Relaxed structures from a DFT study of N on O's site in amorphous InGaZnO4 (cooled at 270 K/ps)

They can include metastable forms and reference structures, such as a clean host or a free molecule. Learned potentials proposed many of the starting structures, and made any amorphous part.

A periodic cell (Ga24In24NO95Zn24, charge +1), relaxed in r2SCAN:
168
Lattice="13.0541 0 0 0 13.0541 0 0 0 13.0541" pbc="T T T"
O 11.203 4.27 0.189
O 9.803 1.951 0.28
In 4.7 6.855 0.423
O 4.236 11.877 0.439
O 10.089 11.76 0.543
O 9.759 8.175 0.731
O 7.29 10.251 0.671
O 0.054 2.449 0.96
Zn 3.801 3.438 0.958
Zn 6.755 4.643 1.038
O 0.298 12.193 0.966
In 2.393 12.65 1.145
O 4.764 9.219 1.207
Ga 11.266 2.688 1.256
Zn 9.434 0.331 1.374
O 8.812 4.927 1.392
In 9.216 10.085 1.363
Ga 0.407 10.091 1.538
O 2.245 10.203 1.46
Zn 12.385 6.895 1.559
O 3.144 1.581 1.733
Zn 6.507 1.615 1.728
O 6.291 6.386 1.774
In 5.7 11.055 1.82
O 0.447 5.206 1.942
O 5.678 3.333 2.003
Zn 9.443 6.694 1.986
O 3.103 7.032 1.965
O 0.07 8.461 2.332
Ga 3.265 8.85 2.284
O 11.092 0.74 2.507
O 5.559 0.055 2.606
O 8.193 1.132 2.621
In 1.454 2.533 2.609
Ga 12.58 12.76 2.599
O 2.889 4.175 2.673
Ga 2.039 5.819 2.774
O 11.021 3.386 2.969
Zn 9.162 4.18 3.121
O 11.136 6.638 3.116
O 12.662 10.938 3.116
O 9.876 9.77 3.272
O 2.085 12.726 3.365
Zn 3.907 0.66 3.528
Ga 6.674 6.432 3.547
N 0.9 0.603 3.573
Zn 4.678 3.824 3.586
O 6.79 10.872 3.607
In 12.419 4.819 3.811
O 8.501 6.099 3.759
In 11.685 8.736 3.814
O 3.715 8.958 3.997
In 9.979 1.474 4.194
In 7.036 13.008 4.175
O 1.119 6.226 4.334
O 5.321 5.451 4.4
Zn 0.833 10.87 4.545
O 0.752 3.257 4.583
O 6.336 7.905 4.578
O 9.066 12.588 4.552
O 3.988 2.291 4.668
O 9.103 3.296 4.806
Ga 9.499 10.82 4.761
Ga 6.598 9.658 4.977
O 0.281 8.973 5.229
Zn 0.146 1.432 5.342
In 9.866 6.385 5.329
In 4.408 7.189 5.286
O 6.915 1.839 5.422
O 5.088 12.856 5.364
O 11.443 5.092 5.607
Zn 3.269 9.95 5.588
Ga 1.264 7.462 5.718
O 10.734 8.262 5.655
O 11.121 10.932 5.659
O 8.214 10.01 5.839
O 11.322 1.395 5.883
O 2.014 11.317 5.851
In 2.497 3.194 5.965
Ga 5.245 1.515 6.094
Ga 7.934 3.18 6.202
O 3.282 5.16 6.224
O 5.213 9.923 6.196
O 2.867 8.112 6.319
Zn 5.083 4.666 6.583
Zn 12.043 9.526 6.633
Zn 10.833 12.514 6.652
O 6.925 4.574 6.758
O 1.496 1.359 6.868
Zn 9.225 8.788 6.958
Zn 5.119 11.811 6.984
O 8.945 6.893 7.08
O 4.416 2.728 7.233
Zn 1.168 12.419 7.157
O 9.272 0.424 7.252
In 12.571 4.792 7.265
O 0.763 6.574 7.293
O 5.279 6.868 7.271
Ga 10.442 1.863 7.723
O 1.366 3.856 7.748
O 8.999 3.109 7.79
O 12.378 12.442 7.804
O 5.989 0.521 7.862
In 7.191 6.394 7.928
Zn 2.499 5.63 7.965
In 4.983 8.818 8.121
O 11.819 3.064 8.296
Zn 7.836 13.03 8.341
O 12.632 9.241 8.437
Ga 1.344 2.187 8.585
O 9.71 9.772 8.625
O 4.79 10.878 8.6
O 2.023 11.715 8.699
O 7.009 8.511 8.753
Zn 12.959 7.292 8.966
In 4.824 1.729 9.097
O 11.899 5.706 9.07
O 3.253 8.472 9.157
In 1.744 9.827 9.432
O 10.602 0.975 9.452
Ga 8.484 3.656 9.489
Ga 8.092 9.778 9.524
Ga 12.133 12.999 9.544
O 7.482 5.176 9.595
Ga 11.273 9.812 9.577
O 7.45 11.537 9.583
O 2.859 2.175 9.705
O 0.642 0.956 9.841
O 2.942 5.541 9.808
Ga 11.672 4.101 9.901
Ga 5.642 11.482 10.074
O 8.005 2.047 10.403
O 11.811 11.352 10.421
In 2.488 12.754 10.385
O 5.325 3.091 10.549
O 0.904 8.098 10.471
O 4.679 13.031 10.509
Zn 2.867 7.254 10.614
O 10.006 3.76 10.673
O 12.981 3.606 11.047
O 11.169 8.526 10.954
In 3.498 4.033 11.072
In 10.062 1.656 11.309
Zn 7.277 6.01 11.328
O 8.42 9.198 11.293
O 2.222 10.822 11.264
O 5.507 10.223 11.422
Ga 6.734 2.651 11.645
O 11.95 0.669 11.809
O 9.221 6.237 11.764
Ga 9.693 7.956 11.929
Ga 12.812 8.294 11.886
In 0.724 1.85 11.977
O 6.318 7.424 12.163
O 2.401 0.586 12.273
O 7.577 4.163 12.319
O 3.304 7.904 12.311
Ga 6.791 9.188 12.267
Zn 4.636 0.424 12.456
In 3.615 9.956 12.506
In 11.88 11.756 12.496
O 2.099 3.569 12.591
Ga 9.486 4.632 12.665
O 4.576 4.825 12.805
O 12.728 6.707 12.752
O 6.184 1.423 12.864
In 0.233 4.668 12.875
O 12.638 9.809 12.94

A periodic cell (Ga24In24NO95Zn24, charge +1), relaxed in HSE06:
168
Lattice="13.0541 0 0 0 13.0541 0 0 0 13.0541" pbc="T T T"
O 11.19 4.325 0.183
O 9.8 1.999 0.276
In 4.733 6.917 0.475
O 10.089 11.761 0.54
O 4.23 11.883 0.488
O 9.746 8.189 0.732
O 7.293 10.265 0.709
O 0.044 2.503 0.926
Zn 3.823 3.437 0.996
O 0.291 12.179 0.956
Zn 6.744 4.681 1.058
In 2.377 12.729 1.076
Ga 11.262 2.745 1.239
O 4.767 9.226 1.212
Zn 9.47 0.363 1.358
O 8.8 4.943 1.401
In 9.228 10.097 1.359
O 2.241 10.171 1.439
Zn 12.43 6.909 1.55
Ga 0.403 10.122 1.529
O 3.145 1.627 1.701
Zn 6.552 1.641 1.781
O 6.311 6.425 1.818
O 0.463 5.212 1.928
In 5.693 11.037 1.867
O 5.704 3.347 2.036
Zn 9.447 6.7 1.998
O 3.109 7.053 1.992
O 0.029 8.503 2.328
Ga 3.262 8.869 2.301
O 11.102 0.756 2.515
O 5.578 0.059 2.618
In 1.438 2.557 2.57
Ga 12.588 12.773 2.581
O 8.227 1.121 2.651
O 2.89 4.179 2.682
Ga 2.047 5.818 2.765
O 11.037 3.423 2.954
Zn 9.188 4.189 3.131
O 11.149 6.633 3.084
O 12.647 10.964 3.104
O 9.86 9.765 3.265
O 2.094 12.786 3.292
N 0.926 0.628 3.498
Zn 3.904 0.697 3.481
Zn 4.675 3.841 3.602
Ga 6.695 6.437 3.586
O 6.765 10.872 3.637
In 12.423 4.835 3.802
O 8.517 6.085 3.796
In 11.639 8.693 3.799
O 3.83 9.025 3.973
In 9.954 1.445 4.185
In 7.033 12.998 4.194
O 1.113 6.214 4.314
O 5.306 5.48 4.405
O 0.756 3.268 4.554
O 6.373 7.898 4.632
Zn 0.726 10.794 4.583
O 9.049 12.562 4.562
O 3.994 2.291 4.68
O 9.113 3.275 4.807
Ga 9.488 10.797 4.764
Ga 6.581 9.662 4.998
O 0.224 8.903 5.229
Zn 0.131 1.435 5.267
In 4.439 7.211 5.293
O 6.911 1.839 5.417
In 9.85 6.351 5.383
O 5.117 12.849 5.391
O 11.476 5.128 5.61
O 10.671 8.244 5.63
Zn 3.27 9.959 5.556
O 11.112 10.904 5.65
Ga 1.25 7.419 5.713
O 11.313 1.377 5.839
O 8.2 10.009 5.848
O 1.963 11.275 5.822
In 2.48 3.17 5.945
Ga 5.247 1.51 6.088
Ga 7.925 3.183 6.185
O 3.27 5.101 6.246
O 2.855 8.1 6.23
O 5.207 9.923 6.228
Zn 5.078 4.635 6.585
Zn 11.989 9.469 6.629
Zn 10.849 12.522 6.6
O 6.932 4.601 6.708
O 1.479 1.322 6.771
Zn 9.187 8.774 6.966
Zn 5.151 11.813 7.018
O 8.935 6.875 7.118
Zn 1.159 12.382 7.149
O 9.282 0.409 7.24
O 4.473 2.72 7.25
In 12.579 4.768 7.273
O 0.788 6.529 7.296
O 5.269 6.877 7.278
Ga 10.4 1.859 7.723
O 8.94 3.086 7.792
O 1.354 3.775 7.764
O 12.361 12.447 7.785
O 6.022 0.494 7.889
In 7.169 6.382 7.921
Zn 2.49 5.552 7.984
In 4.995 8.82 8.13
O 11.73 3.095 8.269
Zn 7.866 12.996 8.345
O 12.589 9.216 8.426
Ga 1.349 2.062 8.509
O 9.699 9.738 8.638
O 4.777 10.868 8.629
O 1.965 11.736 8.737
O 6.998 8.495 8.776
Zn 12.968 7.303 8.95
In 4.883 1.71 9.107
O 11.926 5.703 9.062
O 3.243 8.467 9.108
O 10.549 0.975 9.456
O 2.88 1.78 9.523
Ga 8.466 3.666 9.485
Ga 8.096 9.75 9.542
In 1.802 9.859 9.462
Ga 12.083 12.996 9.511
O 7.435 5.169 9.588
Ga 11.266 9.806 9.579
O 7.46 11.502 9.58
O 0.521 1.017 9.815
O 2.985 5.538 9.826
Ga 11.646 4.107 9.887
Ga 5.662 11.452 10.083
O 7.969 2.08 10.409
O 11.772 11.362 10.412
In 2.54 12.814 10.374
O 0.917 8.142 10.458
O 5.242 3.046 10.63
Zn 2.872 7.288 10.594
O 4.77 13.009 10.569
O 9.982 3.768 10.658
O 11.173 8.53 10.965
O 12.927 3.626 11.064
In 3.575 4.18 11.199
O 2.333 10.852 11.246
In 10.038 1.677 11.307
Zn 7.288 6.036 11.321
O 8.423 9.201 11.312
O 5.527 10.238 11.466
Ga 6.733 2.679 11.667
O 11.876 0.677 11.837
O 9.224 6.25 11.754
In 0.633 1.858 11.928
Ga 9.699 7.964 11.938
Ga 12.824 8.311 11.877
O 2.219 0.579 12.244
O 6.343 7.44 12.202
O 7.56 4.197 12.324
O 3.354 7.899 12.299
Ga 6.806 9.203 12.302
Zn 4.933 0.249 12.482
In 3.622 9.952 12.533
In 11.87 11.764 12.484
O 2.105 3.623 12.551
Ga 9.468 4.658 12.677
O 12.785 6.727 12.742
O 6.318 1.421 12.904
In 0.232 4.682 12.863
O 4.623 4.874 12.9
O 12.658 9.83 12.915

A periodic cell (Ga24In24NO95Zn24, net moment 1 μB), relaxed in r2SCAN:
168
Lattice="13.0541 0 0 0 13.0541 0 0 0 13.0541" pbc="T T T"
O 11.196 4.249 0.236
O 9.743 1.989 0.316
O 4.335 11.842 0.368
In 4.709 6.852 0.45
O 10.032 11.762 0.557
O 7.251 10.268 0.66
O 9.709 8.186 0.767
Zn 3.774 3.455 1.014
Zn 6.742 4.627 1.027
O 0.337 12.261 1.018
In 2.474 12.663 1.047
O 0.05 2.469 1.058
O 4.758 9.217 1.248
O 2.209 10.112 1.236
Ga 11.251 2.655 1.3
Zn 9.447 0.338 1.396
O 8.797 4.911 1.401
In 9.165 10.092 1.411
Ga 0.411 10.13 1.595
O 3.126 1.644 1.703
Zn 6.674 1.711 1.735
O 6.3 6.364 1.732
Zn 12.377 6.961 1.727
In 5.672 11.044 1.903
O 0.449 5.236 2.005
Zn 9.444 6.688 1.993
O 3.118 7.032 2.026
O 5.705 3.342 2.07
Ga 3.179 8.876 2.221
O 5.79 0.097 2.507
O 11.109 0.743 2.494
O 0.106 8.504 2.474
O 8.306 1.23 2.693
In 1.471 2.507 2.688
O 2.885 4.186 2.729
Ga 12.602 12.76 2.672
Ga 2.046 5.827 2.841
O 10.994 3.353 3.022
O 3.073 12.261 3.021
Zn 9.139 4.215 3.149
O 12.732 10.977 3.133
O 11.086 6.509 3.164
Zn 4.17 0.846 3.299
O 9.925 9.807 3.289
Ga 6.673 6.465 3.496
Zn 4.675 3.896 3.648
O 6.92 10.935 3.61
N 0.759 0.689 3.765
In 12.404 4.803 3.838
O 8.473 6.126 3.753
O 3.469 9.16 3.953
In 11.915 9.182 4.006
In 9.991 1.561 4.172
O 6.371 8.11 4.208
In 7.101 13.052 4.206
O 5.233 5.643 4.377
O 1.085 6.191 4.388
Zn 1.956 12.462 4.482
O 4.021 2.287 4.619
O 0.761 3.269 4.645
O 9.138 12.641 4.597
Ga 9.52 10.866 4.742
O 9.068 3.352 4.839
Ga 6.736 9.723 4.985
In 10 6.494 5.185
In 4.523 7.683 5.151
Zn 2.307 9.737 5.36
O 5.195 12.79 5.369
Zn 0.003 1.618 5.454
O 6.909 1.832 5.453
O 0.474 8.976 5.495
O 11.172 10.918 5.625
O 11.456 5.085 5.651
O 10.919 8.305 5.687
O 11.233 1.44 5.949
Ga 1.273 7.274 5.854
O 8.316 10.025 5.875
In 2.566 3.059 6.032
O 2.428 11.535 6.013
O 5.265 9.677 6.093
Ga 7.881 3.214 6.21
Ga 5.331 1.352 6.264
O 3.199 5.022 6.315
O 2.866 8.057 6.321
Zn 5.06 5.008 6.369
Zn 4.493 11.466 6.571
Zn 10.806 12.527 6.587
O 6.82 4.559 6.78
Zn 12.156 9.652 6.76
O 1.376 1.298 6.903
O 8.939 6.928 6.907
Zn 9.391 8.789 6.938
O 5.367 6.928 7.088
Zn 1.117 12.388 7.244
O 9.27 0.374 7.293
O 4.222 2.423 7.265
In 12.515 4.758 7.337
O 0.768 6.484 7.442
Ga 10.353 1.852 7.782
O 8.937 3.112 7.805
O 1.289 3.766 7.817
O 12.311 12.295 7.799
In 7.246 6.401 7.868
O 6.074 0.638 7.963
Zn 2.477 5.44 8.053
In 4.948 8.767 8.082
Zn 7.799 12.957 8.303
O 11.717 3.062 8.362
O 4.664 10.847 8.412
Ga 1.3 2.124 8.645
O 12.662 9.235 8.558
O 9.734 9.709 8.66
O 6.971 8.433 8.783
O 1.919 11.688 8.79
O 11.842 5.705 9.136
Zn 12.946 7.26 9.078
In 4.784 1.692 9.157
O 3.253 8.424 9.192
O 10.56 0.936 9.494
Ga 8.469 3.674 9.505
Ga 8.079 9.704 9.499
In 1.751 9.784 9.51
O 7.393 11.436 9.486
Ga 12.072 12.939 9.517
O 7.511 5.222 9.577
Ga 11.267 9.803 9.663
O 2.799 2.07 9.789
O 0.529 0.924 9.859
O 2.947 5.476 9.876
Ga 5.566 11.4 9.872
Ga 11.64 4.097 9.969
O 7.998 2.07 10.408
In 2.456 12.769 10.441
O 11.761 11.365 10.497
O 4.687 12.945 10.496
O 5.273 3.045 10.625
Zn 2.869 7.202 10.646
O 0.905 8.06 10.578
O 9.974 3.759 10.727
O 11.177 8.511 11.018
O 12.963 3.634 11.107
In 3.462 3.983 11.167
In 10.014 1.644 11.349
Zn 7.298 6.056 11.316
O 8.424 9.189 11.287
O 5.497 10.192 11.306
O 2.25 10.811 11.288
Ga 6.749 2.682 11.647
O 9.237 6.236 11.79
O 11.868 0.718 11.942
Ga 9.683 7.96 11.975
Ga 12.804 8.311 11.989
In 0.633 1.869 12.053
O 6.314 7.444 12.162
Ga 6.781 9.216 12.239
O 2.231 0.583 12.275
O 7.559 4.205 12.306
O 3.327 7.867 12.329
Zn 5.112 0.152 12.39
In 3.652 9.923 12.489
In 11.874 11.798 12.585
O 2.049 3.605 12.66
Ga 9.485 4.621 12.689
O 6.404 1.391 12.874
O 4.573 4.802 12.862
O 12.688 6.753 12.895
In 0.205 4.709 12.959
O 12.574 9.832 13.023

A periodic cell (Ga24In24NO95Zn24, net moment 1 μB), relaxed in HSE06:
168
Lattice="13.0541 0 0 0 13.0541 0 0 0 13.0541" pbc="T T T"
O 11.188 4.268 0.238
O 9.798 1.977 0.321
In 4.699 6.845 0.428
O 4.318 11.859 0.376
O 10.049 11.758 0.549
O 7.261 10.28 0.668
O 9.701 8.196 0.775
Zn 3.747 3.476 0.96
Zn 6.741 4.631 1.033
O 0.33 12.257 1.01
In 2.456 12.681 1.039
O 0.063 2.479 1.073
O 4.766 9.254 1.248
O 2.205 10.101 1.242
Ga 11.273 2.685 1.305
Zn 9.481 0.343 1.402
O 8.784 4.914 1.402
In 9.173 10.104 1.397
O 3.104 1.661 1.627
Ga 0.412 10.127 1.591
Zn 6.668 1.71 1.735
O 6.267 6.362 1.73
Zn 12.328 6.964 1.717
In 5.679 11.068 1.889
O 0.408 5.267 1.982
Zn 9.409 6.694 1.999
O 3.1 7.064 1.992
O 5.694 3.345 2.054
Ga 3.204 8.893 2.221
O 5.775 0.105 2.528
O 11.115 0.72 2.538
O 0.021 8.521 2.462
O 2.851 4.242 2.624
O 8.302 1.209 2.69
In 1.523 2.524 2.719
Ga 12.618 12.762 2.664
Ga 2.009 5.864 2.785
O 10.99 3.347 3.023
O 3.037 12.307 3.004
O 12.784 10.992 3.147
Zn 4.147 0.894 3.238
Zn 9.164 4.233 3.157
O 11.047 6.459 3.154
O 9.93 9.873 3.273
Ga 6.652 6.475 3.489
Zn 4.606 3.937 3.593
O 6.897 10.943 3.6
N 0.787 0.699 3.739
In 12.403 4.794 3.829
O 8.448 6.13 3.761
O 3.47 9.168 3.953
In 11.899 9.241 4.006
In 9.979 1.546 4.174
O 6.358 8.12 4.193
In 7.094 13.049 4.199
O 5.209 5.661 4.366
O 1.082 6.183 4.356
O 3.801 2.351 4.45
Zn 1.964 12.45 4.499
O 0.736 3.275 4.621
O 9.112 12.652 4.626
O 9.06 3.328 4.83
Ga 9.506 10.883 4.751
Ga 6.72 9.732 4.969
In 10.002 6.506 5.168
In 4.527 7.704 5.153
Zn 2.276 9.702 5.351
Zn 13.051 1.668 5.482
O 6.923 1.81 5.499
O 0.45 8.951 5.483
O 5.297 12.728 5.466
O 11.462 5.112 5.64
O 11.162 10.916 5.628
O 10.888 8.325 5.651
Ga 1.248 7.249 5.824
O 11.226 1.435 5.945
O 8.301 10.018 5.852
In 2.609 2.98 6.048
O 2.412 11.498 6.024
O 5.262 9.644 6.094
Ga 7.893 3.216 6.211
Zn 5.091 5.041 6.338
O 2.847 8.004 6.28
O 3.243 4.912 6.367
Ga 5.521 1.179 6.472
Zn 4.439 11.399 6.562
Zn 10.843 12.529 6.599
O 6.839 4.562 6.774
Zn 12.136 9.614 6.751
O 1.371 1.293 6.909
O 8.941 6.922 6.89
Zn 9.36 8.788 6.932
O 5.398 6.94 7.083
O 4.22 2.197 7.243
O 9.306 0.35 7.338
In 12.499 4.756 7.325
Zn 1.132 12.389 7.282
O 0.757 6.469 7.416
Ga 10.355 1.851 7.785
O 8.93 3.097 7.813
O 1.255 3.752 7.795
O 12.325 12.303 7.83
In 7.265 6.387 7.862
Zn 2.452 5.41 8.042
In 4.995 8.762 8.098
O 6.195 0.666 8.159
O 11.699 3.076 8.353
O 4.739 10.834 8.413
Zn 7.919 12.946 8.461
Ga 1.303 2.133 8.65
O 12.651 9.233 8.556
O 9.731 9.697 8.667
O 6.995 8.42 8.794
O 1.969 11.658 8.796
O 11.847 5.703 9.121
Zn 12.949 7.26 9.058
In 4.748 1.684 9.208
O 3.275 8.44 9.163
O 10.573 0.959 9.515
Ga 8.475 3.669 9.512
Ga 8.091 9.688 9.529
In 1.766 9.766 9.514
Ga 12.075 12.953 9.543
O 7.52 5.219 9.57
O 7.419 11.418 9.568
Ga 11.267 9.805 9.663
O 0.564 0.907 9.844
O 2.791 2.169 9.795
O 2.953 5.492 9.859
Ga 5.58 11.408 9.891
Ga 11.635 4.105 9.957
O 8.03 2.076 10.439
O 11.75 11.366 10.498
In 2.425 12.721 10.464
O 4.641 12.93 10.502
O 5.272 3.035 10.646
Zn 2.897 7.219 10.622
O 0.907 8.063 10.562
O 9.977 3.773 10.725
O 11.176 8.522 11.025
O 12.922 3.623 11.12
In 3.45 3.999 11.134
Zn 7.3 6.059 11.312
O 8.422 9.179 11.309
O 5.497 10.207 11.331
O 2.242 10.779 11.294
In 10.053 1.675 11.361
Ga 6.759 2.679 11.652
O 9.235 6.247 11.798
O 11.9 0.706 11.909
Ga 9.69 7.964 11.986
Ga 12.811 8.317 11.977
In 0.639 1.889 12.07
O 6.319 7.45 12.171
O 2.2 0.57 12.258
O 7.561 4.205 12.308
O 3.359 7.887 12.305
Ga 6.776 9.221 12.256
Zn 5.096 0.164 12.39
In 3.654 9.933 12.503
O 2.024 3.633 12.613
In 11.878 11.797 12.578
Ga 9.478 4.639 12.697
O 4.549 4.822 12.819
O 6.409 1.383 12.869
In 0.192 4.723 12.949
O 12.687 6.762 12.88
O 12.597 9.842 13.006

A periodic cell (Ga24In24NO95Zn24, charge -1), relaxed in r2SCAN:
168
Lattice="13.0541 0 0 0 13.0541 0 0 0 13.0541" pbc="T T T"
O 9.733 2 0.309
O 11.194 4.24 0.251
O 4.343 11.833 0.281
In 4.702 6.858 0.449
O 10 11.758 0.567
O 7.159 10.304 0.703
O 9.659 8.222 0.789
Zn 3.738 3.442 1.02
Zn 6.715 4.642 1.014
O 0.36 12.251 1.029
O 0.068 2.497 1.069
In 2.505 12.621 1.06
O 2.169 10.081 1.216
Ga 11.261 2.631 1.311
O 4.709 9.213 1.253
Zn 9.462 0.35 1.407
O 8.787 4.931 1.407
In 9.067 10.124 1.45
Ga 0.372 10.126 1.581
O 3.114 1.598 1.732
Zn 6.735 1.759 1.715
O 6.288 6.373 1.741
Zn 12.381 6.951 1.732
O 0.439 5.247 2.017
Zn 9.433 6.712 2.008
O 3.092 6.996 1.99
In 5.482 11.105 1.999
O 5.696 3.349 2.062
Ga 3.128 8.841 2.203
O 5.877 0.164 2.48
O 11.143 0.769 2.467
O 0.103 8.496 2.475
O 8.36 1.302 2.705
O 2.868 4.148 2.74
Ga 12.637 12.764 2.709
In 1.454 2.424 2.761
Ga 2.047 5.798 2.85
O 3.415 12.063 2.903
O 10.999 3.367 3.025
Zn 9.138 4.217 3.143
O 12.596 10.95 3.067
O 11.081 6.527 3.176
Zn 4.225 0.833 3.273
O 9.855 9.776 3.31
Ga 6.663 6.465 3.505
Zn 4.669 3.882 3.647
O 6.868 10.951 3.617
N 0.799 0.614 3.813
O 8.464 6.132 3.761
In 12.42 4.795 3.86
O 3.4 9.064 3.948
In 11.88 9.158 3.992
In 7.126 0.022 4.195
In 10.029 1.589 4.172
O 6.358 8.101 4.235
Zn 2.158 12.412 4.296
O 5.228 5.628 4.384
O 1.094 6.206 4.389
O 4.036 2.264 4.624
O 9.156 12.648 4.569
O 0.76 3.292 4.679
Ga 9.505 10.868 4.752
O 9.089 3.384 4.851
Ga 6.715 9.732 4.982
In 9.991 6.493 5.193
In 4.501 7.661 5.165
Zn 0.021 1.516 5.396
O 6.92 1.857 5.446
Zn 2.301 9.742 5.368
O 5.225 12.803 5.361
O 0.458 8.983 5.49
O 11.152 10.921 5.63
O 11.461 5.107 5.664
O 10.9 8.312 5.694
Ga 1.268 7.287 5.855
O 8.289 10.045 5.888
O 11.234 1.466 5.972
In 2.539 3.054 6.026
O 2.474 11.547 5.957
O 5.237 9.674 6.081
Ga 5.323 1.381 6.232
Ga 7.894 3.229 6.212
O 3.193 5.021 6.307
Zn 5.054 4.984 6.381
O 2.855 8.069 6.353
Zn 4.485 11.477 6.547
Zn 10.823 12.546 6.574
O 6.821 4.563 6.794
Zn 12.15 9.67 6.755
O 1.389 1.308 6.922
O 8.924 6.938 6.909
Zn 9.371 8.802 6.941
O 5.346 6.921 7.104
Zn 1.168 12.394 7.179
O 9.276 0.369 7.299
O 4.232 2.461 7.253
In 12.527 4.74 7.336
O 0.765 6.485 7.438
Ga 10.366 1.854 7.779
O 8.954 3.123 7.805
O 1.297 3.774 7.847
O 12.344 12.286 7.768
O 6.077 0.662 7.942
In 7.232 6.411 7.874
Zn 2.48 5.441 8.048
In 4.929 8.779 8.075
Zn 7.789 12.958 8.285
O 11.729 3.06 8.38
O 4.669 10.861 8.394
O 12.642 9.24 8.558
Ga 1.299 2.117 8.653
O 9.716 9.707 8.674
O 6.958 8.444 8.779
O 1.909 11.703 8.774
In 4.784 1.702 9.139
O 11.851 5.7 9.137
Zn 12.939 7.263 9.065
O 3.241 8.444 9.196
O 10.586 0.929 9.494
Ga 8.493 3.694 9.504
Ga 8.06 9.709 9.517
In 1.728 9.797 9.498
O 7.387 11.446 9.485
Ga 12.095 12.92 9.484
O 7.532 5.243 9.585
Ga 11.252 9.806 9.674
O 2.804 2.064 9.792
O 0.527 0.921 9.876
O 2.962 5.479 9.87
Ga 5.558 11.403 9.865
Ga 11.663 4.098 9.983
O 8.015 2.089 10.398
In 2.461 12.77 10.441
O 11.758 11.371 10.499
O 4.695 12.956 10.481
O 5.285 3.064 10.6
Zn 2.853 7.207 10.631
O 0.889 8.062 10.57
O 9.99 3.77 10.732
O 11.155 8.509 11.022
O 12.975 3.627 11.13
In 3.475 3.99 11.168
In 10.031 1.65 11.346
Zn 7.31 6.078 11.327
O 8.402 9.212 11.309
O 5.486 10.163 11.268
O 2.24 10.808 11.273
Ga 6.759 2.704 11.625
O 9.246 6.252 11.811
O 11.865 0.728 11.993
Ga 9.662 7.987 12.003
Ga 12.787 8.298 11.984
In 0.644 1.853 12.078
O 6.319 7.46 12.179
O 2.235 0.567 12.286
O 7.563 4.222 12.303
O 3.321 7.859 12.313
Ga 6.757 9.245 12.278
Zn 5.152 0.16 12.379
In 3.646 9.914 12.471
In 11.858 11.804 12.609
O 2.074 3.598 12.666
Ga 9.489 4.629 12.706
O 6.419 1.421 12.857
O 4.583 4.798 12.87
O 12.685 6.741 12.895
In 0.209 4.685 12.993
O 12.548 9.826 13.006
